Relaxed structures from a DFT study of interstitial H at the coincidence interface of Si-terminated CoSi2(111) with β-Si3N4(0001)

They can include metastable forms and reference structures, such as a clean host or a free molecule. Learned potentials proposed many of the starting structures, and made any amorphous part.

A slab (Co20HN32Si64), relaxed in r2SCAN with the first 26 atoms held:
117
Lattice="7.5171 0 0 -3.7586 6.51 0 0 0 38.84" pbc="T T F"
Si 0.153 2.648 15.513
N -0.004 4.341 15.516
Si -1.548 5.051 15.513
Si 1.383 5.323 15.513
N 2.367 0.247 15.559
N 6.115 1.93 15.559
N 2.783 4.335 15.559
N 0.917 2.176 16.954
N -2.339 4.626 16.954
N 1.41 6.22 16.954
Si 2.268 1.125 17.071
Si 5.404 1.406 17.071
N 3.755 2.171 17.07
Si 3.593 3.981 17.071
Si 0.194 2.171 18.574
Si -1.982 5.254 18.574
Si 1.775 5.597 18.574
Si 3.755 2.171 18.934
Co 1.993 0.845 19.334
Co 5.784 1.308 19.334
Co 3.487 4.359 19.334
Co -0.004 4.341 19.508
Si 7.513 0.001 20.088
Si 3.926 0.006 20.184
Si 1.795 3.105 20.184
Si 5.544 3.401 20.184
N -0.004 4.341 6.496
N 2.316 0.265 6.723
N 6.125 1.878 6.723
N 2.823 4.37 6.723
Si -0.029 2.67 6.977
Si -1.438 5.198 6.977
Si 1.456 5.154 6.977
Si 2.369 1.163 8.143
Si 5.32 1.474 8.143
Si 3.575 3.875 8.143
N 3.755 2.171 8.185
N 1.012 2.252 8.243
N -2.321 4.505 8.243
N 1.297 6.265 8.243
N 2.315 0.242 9.672
N 6.145 1.888 9.672
Si 0.178 2.627 9.723
N -0.004 4.341 9.678
N 2.804 4.382 9.672
Si -1.579 5.04 9.723
Si 1.389 5.355 9.723
Si 2.382 1.146 11.143
Si 5.329 1.494 11.143
N 3.755 2.171 11.147
Si 3.554 3.872 11.143
N 0.991 2.162 11.164
N -2.389 4.569 11.164
N 1.386 6.292 11.164
N 2.36 0.224 12.618
N 6.138 1.936 12.618
Si 0.191 2.638 12.617
N -0.004 4.341 12.608
N 2.766 4.352 12.618
Si -1.577 5.023 12.617
Si 1.374 5.361 12.617
Si 2.376 1.156 14.086
Si 5.322 1.484 14.086
N 0.975 2.151 14.074
N 3.755 2.171 14.098
Si 3.565 3.872 14.087
N -2.389 4.587 14.074
N 1.403 6.284 14.074
Si 1.886 1.031 21.673
Si 5.677 1.131 21.672
Si 3.699 4.362 21.672
Si -0.004 4.344 21.767
Co 3.808 0.011 22.445
Co 7.511 0.003 22.446
Co 1.855 3.204 22.444
Co 5.601 3.301 22.446
Si -0.037 2.168 23.231
Si 3.756 2.17 23.218
Si 1.893 5.397 23.224
Si -1.869 5.455 23.226
Si -0.004 0.007 24.759
Si 3.764 0.004 24.758
Si 1.869 3.249 24.758
Si 5.628 3.267 24.76
Co -0.014 2.175 25.524
Co 3.753 2.173 25.513
Co -1.879 5.44 25.514
Co 1.88 5.422 25.509
Si 1.872 1.095 26.297
Si 5.633 1.084 26.296
Si -0.003 4.349 26.301
Si 3.758 4.348 26.282
Si -0.007 2.187 27.832
Si 3.753 2.184 27.819
Si -1.879 5.446 27.817
Si 1.878 5.44 27.813
Co 1.882 1.098 28.597
Co 5.622 1.092 28.598
Co -0.004 4.364 28.6
Co 3.762 4.35 28.573
Si -0.002 0.011 29.375
Si 3.748 0.012 29.416
Si -1.879 3.262 29.38
Si 1.876 3.266 29.378
Si 1.89 1.097 30.904
Si 5.629 1.101 30.891
Si -0.003 4.365 30.893
Si 3.765 4.354 30.855
Co 7.503 0.015 31.666
Co -1.877 3.271 31.676
Co 1.874 3.285 31.668
Co 3.754 0.02 31.78
Si 0.002 2.184 32.306
Si 3.746 2.238 32.322
Si -1.931 5.427 32.32
Si 1.919 5.419 32.34
H 0.626 6.17 33.195

A slab (Co20HN32Si64), relaxed in r2SCAN with the first 26 atoms held:
117
Lattice="7.5171 0 0 -3.7586 6.51 0 0 0 38.84" pbc="T T F"
Si 0.153 2.648 15.513
N -0.004 4.341 15.516
Si -1.548 5.051 15.513
Si 1.383 5.323 15.513
N 2.367 0.247 15.559
N 6.115 1.93 15.559
N 2.783 4.335 15.559
N 0.917 2.176 16.954
N -2.339 4.626 16.954
N 1.41 6.22 16.954
Si 2.268 1.125 17.071
Si 5.404 1.406 17.071
N 3.755 2.171 17.07
Si 3.593 3.981 17.071
Si 0.194 2.171 18.574
Si -1.982 5.254 18.574
Si 1.775 5.597 18.574
Si 3.755 2.171 18.934
Co 1.993 0.845 19.334
Co 5.784 1.308 19.334
Co 3.487 4.359 19.334
Co -0.004 4.341 19.508
Si 7.513 0.001 20.088
Si 3.926 0.006 20.184
Si 1.795 3.105 20.184
Si 5.544 3.401 20.184
N -0.004 4.341 6.498
N 2.317 0.265 6.725
N 6.125 1.878 6.725
N 2.824 4.37 6.725
Si -0.029 2.67 6.978
Si -1.437 5.198 6.978
Si 1.456 5.154 6.978
Si 2.369 1.163 8.145
Si 5.321 1.474 8.145
Si 3.575 3.875 8.145
N 3.755 2.171 8.187
N 1.012 2.252 8.244
N -2.32 4.505 8.244
N 1.298 6.265 8.244
N 2.315 0.241 9.673
N 6.146 1.888 9.673
Si 0.178 2.627 9.724
N -0.004 4.341 9.679
N 2.804 4.383 9.673
Si -1.578 5.04 9.724
Si 1.39 5.355 9.724
Si 2.382 1.146 11.144
Si 5.329 1.494 11.144
N 3.755 2.171 11.149
Si 3.554 3.872 11.144
N 0.991 2.162 11.165
N -2.388 4.569 11.165
N 1.386 6.292 11.165
N 2.36 0.224 12.619
N 6.138 1.936 12.619
Si 0.192 2.638 12.618
N -0.004 4.341 12.609
N 2.766 4.352 12.619
Si -1.576 5.023 12.618
Si 1.374 5.362 12.618
Si 2.377 1.156 14.087
Si 5.323 1.484 14.087
N 0.976 2.151 14.074
N 3.755 2.171 14.099
Si 3.565 3.872 14.087
N -2.39 4.587 14.074
N 1.403 6.284 14.074
Si 1.887 1.033 21.673
Si 5.675 1.134 21.672
Si 3.699 4.364 21.672
Si -0.005 4.348 21.768
Co 3.808 0.015 22.447
Co 7.511 0.006 22.444
Co 1.855 3.208 22.443
Co 5.599 3.305 22.447
Si -0.038 2.171 23.225
Si 3.755 2.175 23.224
Si 1.893 5.401 23.224
Si -1.871 5.459 23.226
Si -0.006 0.01 24.758
Si 3.763 0.013 24.76
Si 1.871 3.255 24.758
Si 5.626 3.273 24.76
Co -0.013 2.179 25.513
Co 3.754 2.182 25.524
Co -1.882 5.446 25.514
Co 1.879 5.429 25.51
Si 1.871 1.102 26.296
Si 5.633 1.091 26.296
Si -0.005 4.353 26.284
Si 3.757 4.357 26.297
Si -0.006 2.193 27.815
Si 3.754 2.197 27.835
Si 1.877 5.449 27.814
Si -1.885 5.455 27.817
Co 1.869 1.108 28.597
Co 5.641 1.102 28.598
Co -0.008 4.361 28.574
Co 3.758 4.372 28.599
Si 0.001 0.023 29.414
Si 3.752 0.019 29.375
Si -1.884 3.272 29.38
Si 1.876 3.276 29.377
Si 1.862 1.109 30.903
Si 5.641 1.113 30.891
Si -0.012 4.364 30.856
Si 3.757 4.377 30.892
Co 3.766 0.027 31.665
Co -1.886 3.282 31.675
Co 1.88 3.297 31.669
Co -0.002 0.032 31.779
Si 0.009 2.249 32.324
Si 3.752 2.195 32.304
Si -1.834 5.439 32.319
Si 1.835 5.432 32.337
H 3.131 6.185 33.194
